Relaxed structures from a DFT study of Ga on Hf's site near the interface of amorphous HfO2 on amorphous InGaZn4O7

They can include metastable forms and reference structures, such as a clean host or a free molecule. Learned potentials proposed many of the starting structures, and made any amorphous part.

A periodic cell (Ga12Hf39In11O157Zn44, charge +1), relaxed in r2SCAN:
263
Lattice="11 0 0 0 11 0 0 0 26.5684" pbc="T T T"
O 4.397 8.59 0.155
O 10.939 7.135 0.578
O 2.931 6.483 0.688
In 1.49 2.487 0.894
O 6.764 8.978 0.949
O 9.713 9.515 0.87
Zn 7.331 7.118 1.139
Zn 0.179 10.768 1.073
O 6.173 5.553 1.317
Zn 5.888 1.801 1.458
O 1.243 4.46 1.475
Zn 2.862 8.364 1.473
O 1.866 9.961 1.548
O 5.167 10.985 1.543
In 7.99 10.513 1.616
O 10.864 1.563 2.03
Zn 4.427 6.018 1.981
Zn 3.332 0.05 2.198
Zn 10.168 7.936 2.2
O 7.8 1.452 2.317
O 2.64 1.853 2.515
O 5.393 3.261 2.587
Zn 5.543 9.139 2.555
O 8.907 4.129 2.677
Zn 6.931 4.371 2.699
Ga 9.305 2.365 2.781
O 8.424 7.265 2.795
O 4.246 7.796 2.894
Zn 1.468 5.174 3.216
O 3.446 5.419 3.613
O 7.061 9.966 3.6
Zn 0.985 1.844 3.74
O 0.119 6.51 3.658
In 3.742 3.227 3.765
O 10.268 9.178 3.912
O 4.019 10.567 4.032
In 9.053 5.715 4.126
Zn 5.809 0.256 4.39
O 1.719 3.532 4.447
O 9.969 1.879 4.518
Zn 8.223 8.703 4.483
O 7.101 4.887 4.622
Ga 3.621 7.04 4.618
O 2.199 8.355 4.579
Zn 10.158 10.941 4.726
Ga 0.413 7.958 4.77
O 5.045 2.067 5.037
O 1.283 0.297 5.099
Ga 2.75 10.028 5.176
Zn 6.387 3.366 5.475
O 8.286 7.2 5.681
O 5.059 7.38 5.718
Zn 1.056 4.698 5.92
O 10.06 4.965 5.867
Zn 9.576 3.073 6.11
Zn 6.54 6.148 6.095
O 8.909 10.387 6.105
O 2.396 6.098 6.258
O 6.027 10.851 6.388
Ga 1.196 1.355 6.646
O 0.104 7.938 6.577
O 7.785 2.423 6.731
Zn 5.387 8.99 6.728
Zn 4.688 1.304 6.769
Ga 7.709 0.506 6.934
O 0.472 2.999 6.927
O 5.368 4.507 6.874
O 3.312 9.493 6.888
In 9.484 6.575 7.329
O 2.867 1.137 7.402
Zn 10.215 9.566 7.373
Zn 3.728 5.304 7.466
Zn 2.005 7.667 7.544
O 0.115 0.3 7.708
O 7.652 5.52 7.97
O 6.375 8.348 8.331
In 6.604 3.654 8.41
O 5.25 2.024 8.499
Ga 2.677 10.463 8.461
O 7.73 0.276 8.747
Zn 0.657 3.891 8.716
O 10.713 5.582 8.736
O 3.51 6.902 8.83
O 9.423 8.392 8.759
O 1.478 9.088 8.838
O 2.621 4.151 8.871
Zn 3.333 2.364 9.197
Ga 0.249 0.93 9.443
Zn 4.653 8.365 9.411
Zn 5.767 0.544 9.604
In 6.754 6.464 9.589
O 4.215 10.256 9.583
O 2.054 0.778 9.831
O 10.68 2.603 9.804
In 7.732 9.35 9.793
O 5.364 4.901 10.023
In 10.972 8.946 10.314
Zn 8.284 1.358 10.422
O 7.382 3.122 10.404
In 3.305 5.512 10.427
O 10.123 10.883 10.396
Ga 10.297 5.924 10.468
O 6.065 8.005 10.83
O 8.443 6.13 10.877
O 4.08 2.109 11.032
O 0.546 7.115 11.099
O 6.911 10.989 11.083
Zn 5.582 3.359 11.347
O 8.953 8.877 11.509
In 3.34 10.983 11.505
Zn 8.428 4.272 11.621
O 10.425 4.553 11.721
Zn 10.769 2.628 11.759
O 1.598 9.782 11.916
O 2.292 4.593 12.054
O 3.724 6.879 12.087
Zn 2.082 7.945 12.192
O 9.088 1.599 12.296
Zn 9.425 10.631 12.253
Zn 2.732 2.669 12.373
Zn 8.319 7.387 12.539
Ga 5.178 7.949 12.52
O 4.71 9.73 12.585
O 1.018 1.81 12.947
Zn 6.375 10.799 12.92
Zn 0.593 5.428 13.059
O 5.146 4.019 13.157
O 3.71 0.933 13.431
O 6.551 7.056 13.4
O 8.198 4.119 13.554
Zn 3.488 5.13 13.578
Zn 1.079 10.837 13.656
O 6.549 1.634 13.77
O 1.406 7.093 13.796
Ga 8.279 2.288 13.858
Zn 6.497 5.103 13.932
O 9.553 6.668 13.887
O 10.217 9.98 13.903
Zn 10.771 8.123 14.271
O 7.16 9.653 14.28
O 2.925 3.195 14.392
Hf 4.793 2.232 14.631
O 10.941 4.259 14.629
Zn 4.069 10.247 14.581
O 4.501 8.188 14.74
O 2.197 9.676 14.855
Hf 1.106 2.641 14.965
O 9.351 1.555 15.178
Hf 9.298 5.25 15.329
O 3.121 5.725 15.404
Hf 8.739 10.375 15.353
Hf 2.582 7.684 15.462
Hf 6.473 7.852 15.493
O 1.003 0.782 15.553
O 7.278 5.907 15.568
O 4.734 0.703 15.994
O 5.084 3.744 16.024
O 8.444 8.396 16.046
O 0.608 8.037 16.137
O 8.194 3.774 16.226
O 7.52 0.512 16.515
O 1.805 3.216 16.795
O 10.186 10.09 16.768
Hf 1.288 10.229 16.832
Hf 3.364 4.528 17.037
O 5.466 6.64 16.999
O 5.873 9.153 16.982
O 9.835 6.062 17.13
Hf 8.734 2.075 17.225
O 2.918 8.822 17.177
Hf 6.582 4.749 17.325
Hf 9.966 8.076 17.36
Hf 5.826 0.096 17.624
O 10.262 3.512 17.991
O 1.777 0.643 18.128
O 3.026 6.279 18.101
Hf 4.505 7.983 18.171
O 7.258 2.888 18.33
O 10.08 1.082 18.429
O 4.882 4.319 18.458
Hf 0.877 2.334 18.585
O 7.663 5.77 18.724
O 0.369 8.956 18.734
O 8.684 8.632 18.881
O 7.449 0.275 18.989
O 4.725 9.928 18.966
O 2.377 3.83 19.144
O 5.096 1.538 19.198
Hf 9.481 4.996 19.154
Hf 9.286 10.559 19.579
O 0.439 6.006 19.713
Ga 2.368 5.772 19.784
O 5.627 7.429 19.83
Hf 4.198 3.275 20.054
Hf 7.158 1.977 20.279
Hf 7.638 7.681 20.317
O 8.75 3.533 20.376
O 2.823 7.596 20.47
Hf 1.178 8.869 20.515
Hf 4.358 0.018 20.557
O 0.523 2.117 20.61
O 2.393 10.433 20.571
O 10.973 4.954 20.662
O 8.832 0.983 20.935
O 8.954 6.386 20.924
O 10.865 10.407 21.026
O 5.915 3.452 21.092
O 3.555 5.099 21.138
O 3.325 1.744 21.151
O 8.359 9.463 21.271
O 6.132 0.549 21.445
Hf 4.669 7.388 21.675
Hf 9.809 2.526 21.771
Hf 1.578 0.836 21.85
O 4.675 9.469 21.885
O 10.953 8.008 22.051
O 6.672 8.014 22.181
O 1.306 5.946 22.525
Hf 10.17 5.975 22.536
O 5.745 5.892 22.623
O 7.828 2.535 22.689
Hf 9.873 9.86 22.832
Hf 6.539 10.062 22.753
O 1.659 9.703 22.944
O 10.836 1.088 23.022
O 1.714 3.209 22.991
Hf 6.473 4.075 22.999
O 10.284 3.989 23.087
Hf 2.843 4.732 23.095
O 3.523 7.264 23.357
O 8.242 5.477 23.49
Hf 1.486 7.718 23.535
O 4.573 3.505 23.621
O 8.264 10.871 23.577
O 2.407 0.981 23.765
O 8.854 8.221 23.755
Hf 7.088 7.091 24.106
O 5.719 0.605 24.231
Hf 0.548 2.471 24.549
O 6.042 8.909 24.522
O 10.921 6.733 24.562
Hf 7.717 1.49 24.705
O 10.813 9.619 24.694
Hf 4.058 1.907 24.861
Zn 9.117 4.154 24.864
O 2.484 5.629 24.92
O 7.15 3.554 24.978
Hf 1.853 10.438 24.972
O 9.525 2.127 25.059
O 5.591 6.103 25.242
O 2.173 8.433 25.312
Hf 3.895 7.135 25.489
O 2.38 2.876 25.632
O 10.969 4.125 25.691
Hf 9.821 8.118 25.684
O 3.656 0.028 25.775
O 8.15 7.044 25.924
O 0.803 0.856 26.037
Hf 5.535 10.171 26.112
O 7.284 0.373 26.337
Zn 5.905 4.401 26.285
O 5.111 2.596 26.39
Hf 1.072 5.649 26.427

A periodic cell (Ga12Hf39In11O157Zn44, charge +1), relaxed in r2SCAN:
263
Lattice="11 0 0 0 11 0 0 0 26.5684" pbc="T T T"
O 4.411 8.559 0.096
O 10.932 7.123 0.602
O 2.934 6.442 0.663
In 1.496 2.491 0.911
O 9.71 9.508 0.9
O 6.743 8.978 0.965
Zn 7.321 7.122 1.147
Zn 0.167 10.768 1.091
O 6.177 5.542 1.309
Zn 2.882 8.35 1.437
O 1.89 9.956 1.444
Zn 5.863 1.798 1.467
O 1.215 4.461 1.473
O 5.161 10.978 1.525
In 7.977 10.507 1.627
O 10.86 1.559 2.041
Zn 4.428 5.998 1.981
Zn 3.326 0.042 2.18
Zn 10.155 7.924 2.224
O 7.791 1.453 2.308
O 2.635 1.84 2.529
O 5.38 3.265 2.593
Zn 5.529 9.145 2.574
O 8.9 4.125 2.689
Zn 6.927 4.366 2.704
Ga 9.296 2.36 2.789
O 8.407 7.263 2.806
O 4.231 7.788 2.868
Zn 1.451 5.174 3.211
O 3.433 5.418 3.606
O 7.05 9.969 3.611
O 0.107 6.509 3.667
Zn 0.974 1.845 3.751
In 3.731 3.227 3.776
O 10.265 9.178 3.922
O 4.013 10.552 4.015
In 9.037 5.716 4.138
Zn 5.795 0.259 4.4
O 1.708 3.536 4.446
O 9.958 1.875 4.526
Zn 8.214 8.716 4.51
O 7.085 4.887 4.626
Ga 3.607 7.038 4.613
O 2.192 8.359 4.568
Zn 10.153 10.94 4.741
Ga 0.409 7.957 4.779
O 5.032 2.065 5.043
O 1.281 0.297 5.102
Ga 2.747 10.029 5.176
Zn 6.378 3.365 5.483
O 8.276 7.201 5.689
O 5.054 7.389 5.695
Zn 1.046 4.704 5.922
O 10.049 4.966 5.875
Zn 9.569 3.074 6.119
Zn 6.526 6.15 6.101
O 8.896 10.375 6.109
O 2.392 6.103 6.252
O 6.015 10.851 6.391
O 0.1 7.938 6.584
Ga 1.189 1.359 6.651
O 7.775 2.42 6.73
Zn 5.374 8.987 6.732
Zn 4.682 1.305 6.78
Ga 7.7 0.503 6.938
O 0.469 3.006 6.929
O 5.354 4.51 6.875
O 3.304 9.495 6.888
In 9.472 6.579 7.34
O 2.858 1.137 7.403
Zn 10.216 9.567 7.386
Zn 3.713 5.303 7.475
Zn 1.994 7.67 7.552
O 0.092 0.315 7.704
O 7.638 5.523 7.972
O 6.364 8.347 8.331
In 6.589 3.659 8.416
O 5.238 2.028 8.507
Ga 2.67 10.466 8.467
O 7.718 0.278 8.749
Zn 0.647 3.895 8.724
O 10.709 5.589 8.74
O 3.495 6.91 8.831
O 9.416 8.39 8.761
O 1.457 9.102 8.833
O 2.612 4.158 8.875
Zn 3.32 2.369 9.207
Ga 0.238 0.936 9.444
Zn 4.645 8.37 9.419
Zn 5.756 0.548 9.613
In 6.747 6.467 9.599
O 4.203 10.261 9.588
O 2.043 0.784 9.83
O 10.675 2.608 9.812
In 7.724 9.352 9.793
O 5.35 4.907 10.023
In 10.967 8.95 10.33
Zn 8.275 1.362 10.429
O 7.372 3.126 10.402
In 3.292 5.525 10.435
O 10.112 10.884 10.389
Ga 10.293 5.931 10.473
O 6.055 8.011 10.832
O 8.437 6.133 10.879
O 4.07 2.111 11.039
O 0.549 7.117 11.106
O 6.906 10.991 11.085
Zn 5.576 3.362 11.349
O 8.947 8.878 11.502
In 3.326 10.994 11.517
Zn 8.426 4.271 11.62
O 10.422 4.56 11.721
Zn 10.769 2.636 11.772
O 1.589 9.796 11.927
O 2.285 4.608 12.061
O 3.715 6.892 12.095
Zn 2.075 7.963 12.219
Zn 9.418 10.636 12.247
O 9.085 1.606 12.298
Zn 2.734 2.688 12.386
Zn 8.316 7.396 12.545
Ga 5.173 7.96 12.528
O 4.7 9.739 12.583
Zn 6.367 10.798 12.925
O 1.024 1.821 12.958
Zn 0.576 5.465 13.062
O 5.136 4.022 13.152
O 3.715 0.94 13.446
O 6.541 7.053 13.397
O 8.186 4.115 13.547
Zn 3.485 5.157 13.577
Zn 1.063 10.852 13.687
O 6.546 1.634 13.762
O 1.402 7.121 13.824
Ga 8.279 2.287 13.871
Zn 6.486 5.102 13.929
O 9.561 6.676 13.877
O 10.214 9.982 13.884
Zn 10.759 8.134 14.331
O 7.165 9.621 14.253
O 2.939 3.215 14.402
Hf 4.8 2.241 14.634
O 10.94 4.273 14.61
Zn 4.062 10.258 14.596
O 4.5 8.221 14.763
O 2.183 9.704 14.89
Hf 1.111 2.674 14.97
O 9.358 1.564 15.185
Hf 9.284 5.243 15.31
Hf 8.737 10.37 15.34
O 3.147 5.76 15.403
Hf 2.579 7.717 15.491
Hf 6.506 7.862 15.486
O 0.999 0.828 15.581
O 7.276 5.903 15.553
O 4.732 0.728 16.012
O 5.118 3.769 16.025
O 8.453 8.386 16.071
O 8.179 3.761 16.226
O 0.629 8.025 16.192
O 7.495 0.539 16.459
O 10.191 10.073 16.669
O 1.81 3.284 16.791
Hf 1.286 10.299 16.884
Hf 3.392 4.557 17.024
O 5.502 6.653 17.005
O 5.881 9.175 16.964
O 9.798 6.058 17.086
O 2.907 8.85 17.231
Hf 8.727 2.061 17.251
Hf 6.599 4.768 17.322
Hf 10.02 8.08 17.424
Hf 5.847 0.115 17.612
O 10.267 3.518 17.968
O 1.891 0.73 18.122
O 3.076 6.291 18.105
Hf 4.539 8.005 18.156
O 10.155 1.086 18.37
O 7.327 2.998 18.399
O 4.909 4.329 18.458
Hf 0.907 2.367 18.567
O 7.699 5.864 18.746
O 0.251 9.438 18.712
O 7.55 0.399 18.909
O 8.657 8.689 18.888
O 4.78 9.932 18.973
Hf 9.5 5.038 19.089
O 5.13 1.541 19.195
O 2.413 3.822 19.155
O 0.195 7.188 19.231
O 0.471 5.775 19.567
Hf 9.377 10.587 19.554
Ga 2.39 5.766 19.771
O 5.658 7.431 19.817
Hf 4.231 3.257 20.038
Hf 7.215 1.995 20.302
Hf 7.699 7.623 20.286
O 8.924 3.615 20.384
Hf 1.124 8.834 20.42
O 2.793 7.571 20.498
Hf 4.365 0.005 20.555
O 0.548 2.164 20.61
O 2.413 10.393 20.595
O 8.902 1.022 20.908
O 9.094 6.337 20.923
O 5.941 3.465 21.088
O 3.56 5.091 21.143
O 10.909 10.418 21.069
O 3.349 1.736 21.164
O 8.393 9.467 21.285
O 6.181 0.525 21.397
Hf 4.689 7.363 21.643
Hf 1.588 0.829 21.845
Hf 9.847 2.566 21.821
O 4.717 9.443 21.866
O 10.991 8.053 22.063
O 6.721 7.97 22.151
O 1.189 5.906 22.457
O 7.827 2.535 22.645
O 5.748 5.884 22.619
Hf 10.041 6.152 22.732
Hf 6.608 10.021 22.669
Hf 9.924 9.858 22.828
O 10.843 1.074 23.024
O 1.636 3.169 22.968
Hf 6.435 4.06 23.013
O 10.229 4.122 23.034
Hf 2.754 4.705 23.045
O 1.678 9.708 23.021
O 3.538 7.235 23.334
Hf 1.54 7.704 23.487
O 4.518 3.508 23.603
O 8.168 5.447 23.562
O 8.282 10.806 23.594
O 8.965 8.029 23.672
O 2.377 0.986 23.801
Hf 7.058 7.089 24.115
O 5.731 0.64 24.21
O 6.112 8.934 24.484
Hf 0.567 2.413 24.581
O 10.989 6.749 24.624
Hf 7.704 1.444 24.685
O 10.769 9.64 24.733
Zn 9.113 4.095 24.839
Hf 4.06 1.9 24.853
O 2.45 5.611 24.867
O 9.527 2.113 25.008
O 7.124 3.491 24.973
Hf 1.86 10.406 25.012
O 5.593 6.078 25.238
O 2.164 8.389 25.303
Hf 3.879 7.084 25.475
O 2.383 2.876 25.646
O 10.967 4.106 25.673
Hf 9.845 8.119 25.718
O 3.678 0.008 25.755
O 8.135 7.115 25.926
O 0.804 0.852 26.063
Hf 5.547 10.156 26.094
O 7.297 0.351 26.326
Zn 5.907 4.372 26.291
O 5.08 2.591 26.406
Hf 1.06 5.639 26.406

A periodic cell (Ga12Hf39In11O157Zn44, charge -1), relaxed in r2SCAN:
263
Lattice="11 0 0 0 11 0 0 0 26.5684" pbc="T T T"
O 4.394 8.64 0.176
O 2.958 6.527 0.648
O 10.972 7.155 0.625
In 1.397 2.556 0.851
O 6.798 8.983 0.886
O 9.709 9.524 0.886
Zn 0.177 10.785 1.05
Zn 7.334 7.112 1.121
O 6.161 5.56 1.323
Zn 5.894 1.806 1.394
Zn 2.829 8.389 1.419
O 1.329 4.521 1.499
O 5.152 10.992 1.531
O 1.833 9.967 1.622
In 7.983 10.538 1.58
Zn 4.4 6.036 1.941
O 10.834 1.582 2.034
Zn 3.314 0.085 2.175
Zn 10.173 7.955 2.213
O 7.778 1.452 2.342
O 2.598 1.882 2.469
Zn 5.539 9.152 2.453
O 5.393 3.239 2.573
O 8.889 4.131 2.688
Zn 6.909 4.376 2.696
Ga 9.283 2.366 2.792
O 8.422 7.265 2.796
O 4.255 7.82 2.87
Zn 1.478 5.193 3.248
O 3.461 5.439 3.624
O 7.046 9.953 3.569
Zn 0.982 1.846 3.718
In 3.726 3.222 3.724
O 0.108 6.496 3.699
O 10.264 9.168 3.931
O 3.987 10.602 4.026
In 9.04 5.712 4.133
Zn 5.795 0.241 4.363
Zn 8.196 8.679 4.443
O 9.954 1.877 4.526
O 1.719 3.528 4.461
O 7.08 4.89 4.625
Ga 3.669 7.087 4.56
O 2.203 8.344 4.602
Zn 10.144 10.938 4.724
Ga 0.413 7.951 4.79
O 5.025 2.067 5.026
O 1.267 0.299 5.095
Ga 2.739 10.035 5.173
Zn 6.358 3.367 5.467
O 8.271 7.202 5.683
O 5.051 7.384 5.729
Zn 1.028 4.681 5.934
O 10.028 4.953 5.882
Zn 9.554 3.061 6.115
Zn 6.53 6.146 6.109
O 8.902 10.402 6.115
O 2.335 6.07 6.325
O 6.017 10.847 6.373
Ga 1.185 1.348 6.646
O 0.081 7.939 6.591
O 7.762 2.422 6.735
Zn 4.671 1.294 6.753
Zn 5.37 8.993 6.755
Ga 7.688 0.505 6.941
O 0.445 2.983 6.936
O 5.357 4.506 6.878
O 3.315 9.512 6.885
In 9.468 6.573 7.34
O 2.855 1.14 7.407
Zn 10.188 9.564 7.381
Zn 3.709 5.287 7.464
Zn 1.974 7.626 7.574
O 0.127 0.278 7.717
O 7.636 5.524 7.979
In 6.59 3.647 8.411
O 6.361 8.343 8.351
O 5.246 2.006 8.487
Ga 2.671 10.448 8.464
Zn 0.653 3.881 8.723
O 10.701 5.571 8.745
O 7.72 0.265 8.752
O 3.514 6.888 8.846
O 9.414 8.38 8.765
O 1.482 9.064 8.846
O 2.616 4.126 8.875
Zn 3.33 2.342 9.203
Ga 0.251 0.914 9.451
Zn 4.649 8.346 9.456
Zn 5.751 0.542 9.623
In 6.752 6.45 9.622
O 4.21 10.24 9.587
O 2.054 0.754 9.837
O 10.682 2.587 9.805
In 7.721 9.335 9.81
O 5.363 4.876 10.017
In 10.979 8.926 10.333
Zn 8.274 1.34 10.433
O 7.388 3.111 10.394
In 3.303 5.492 10.429
O 10.124 10.858 10.391
Ga 10.298 5.909 10.483
O 8.446 6.115 10.892
O 6.059 7.98 10.863
O 4.101 2.069 11.025
O 0.557 7.093 11.103
O 6.902 10.971 11.089
Zn 5.594 3.335 11.35
O 8.95 8.853 11.508
In 3.343 10.946 11.522
Zn 8.423 4.26 11.638
O 10.429 4.537 11.73
Zn 10.769 2.616 11.765
O 1.604 9.749 11.918
O 2.292 4.556 12.031
O 3.734 6.85 12.092
Zn 2.091 7.92 12.236
O 9.088 1.578 12.288
Zn 9.437 10.611 12.255
Zn 2.745 2.636 12.368
Zn 8.33 7.384 12.587
Ga 5.182 7.913 12.592
O 4.72 9.698 12.591
O 1.025 1.778 12.923
Zn 6.386 10.75 12.941
O 5.158 3.987 13.14
Zn 0.568 5.426 13.095
O 3.703 0.886 13.434
O 6.568 7 13.425
O 8.188 4.085 13.55
Zn 3.503 5.113 13.531
Zn 1.091 10.793 13.693
O 6.557 1.593 13.764
O 1.438 7.057 13.825
Ga 8.287 2.261 13.868
O 9.589 6.652 13.903
O 10.238 9.932 13.868
Zn 6.494 5.055 13.978
Zn 10.821 8.099 14.345
O 7.204 9.575 14.255
O 2.938 3.159 14.369
Hf 4.802 2.193 14.632
O 10.928 4.232 14.631
Zn 4.065 10.203 14.615
O 4.532 8.16 14.742
Hf 1.114 2.619 14.942
O 2.197 9.604 14.88
O 9.368 1.511 15.164
O 3.185 5.685 15.341
Hf 9.314 5.252 15.381
Hf 8.766 10.314 15.351
O 1.054 0.769 15.539
O 7.292 5.867 15.598
Hf 2.611 7.622 15.551
Hf 6.494 7.816 15.556
O 4.759 0.669 15.987
O 5.109 3.711 15.99
O 8.47 8.348 16.113
O 8.231 3.734 16.21
O 0.67 7.889 16.197
O 7.555 0.453 16.508
O 10.284 9.987 16.605
O 1.795 3.234 16.753
Hf 1.35 10.255 16.894
Hf 3.384 4.508 16.993
O 5.484 6.625 17.036
O 5.887 9.137 17.002
Hf 8.734 2.046 17.217
O 9.855 6.035 17.157
O 2.957 8.86 17.204
Hf 6.612 4.701 17.362
Hf 10.057 8.052 17.425
Hf 5.856 0.09 17.652
O 3.016 6.282 17.949
O 1.904 0.716 18.097
O 10.243 3.497 18.075
Hf 4.5 7.958 18.235
O 10.146 1.011 18.296
O 7.181 2.789 18.253
O 4.857 4.278 18.443
Hf 0.898 2.346 18.564
O 7.71 5.686 18.706
O 0.355 9.287 18.664
O 8.777 8.662 18.931
O 7.484 0.259 18.991
O 4.765 9.914 18.976
O 2.31 3.888 19.11
O 5.064 1.513 19.201
Hf 9.563 5.045 19.26
O 0.537 6.693 19.533
Hf 9.373 10.61 19.587
Ga 2.223 5.853 19.663
O 5.727 7.442 19.829
Hf 4.133 3.272 20.053
Hf 7.142 1.965 20.269
O 8.547 3.549 20.318
O 2.999 7.654 20.259
Hf 7.687 7.758 20.364
Hf 1.1 8.634 20.382
O 0.548 1.996 20.546
Hf 4.313 10.989 20.548
O 2.378 10.274 20.561
O 8.918 1.085 20.863
O 10.699 4.538 20.929
O 8.995 6.429 20.89
O 3.49 5.137 21.05
O 10.877 10.297 21.042
O 3.251 1.695 21.112
O 5.84 3.424 21.091
O 8.337 9.527 21.314
O 6.118 0.532 21.441
Hf 9.886 2.724 21.648
Hf 4.669 7.41 21.632
Hf 1.529 0.683 21.799
O 4.688 9.467 21.892
O 10.883 8.003 22.128
O 6.686 8 22.204
Hf 10.249 5.836 22.42
O 1.329 6.017 22.457
O 5.65 5.882 22.621
O 7.84 2.558 22.684
Hf 6.535 10.072 22.758
Hf 9.869 9.885 22.861
O 10.814 1.119 22.975
O 1.734 3.354 23.021
Hf 6.499 4.093 22.952
Hf 2.919 4.824 23.049
O 1.626 9.733 22.997
O 10.256 3.904 23.327
O 3.48 7.324 23.299
O 8.219 5.516 23.368
O 4.592 3.521 23.612
Hf 1.425 7.74 23.566
O 8.252 10.909 23.578
O 2.352 1.034 23.738
O 8.769 8.332 23.877
Hf 7.107 7.075 24.109
O 5.704 0.585 24.229
Hf 0.538 2.504 24.482
O 5.942 8.87 24.525
O 10.931 6.711 24.631
Hf 7.741 1.536 24.669
O 10.815 9.603 24.729
Hf 4.019 1.948 24.83
O 2.495 5.707 24.887
O 7.181 3.621 24.97
Zn 9.128 4.149 24.97
Hf 1.837 10.476 24.966
O 9.523 2.083 25.153
O 5.584 6.13 25.253
O 2.183 8.479 25.326
Hf 3.922 7.227 25.432
O 2.38 2.894 25.624
Hf 9.811 8.101 25.705
O 3.641 0.062 25.76
O 10.998 4.085 25.833
O 8.186 6.929 25.935
O 0.799 0.869 26.052
Hf 5.524 10.214 26.06
O 7.239 0.436 26.342
Zn 5.891 4.427 26.256
O 5.111 2.625 26.352
Hf 1.097 5.684 26.412
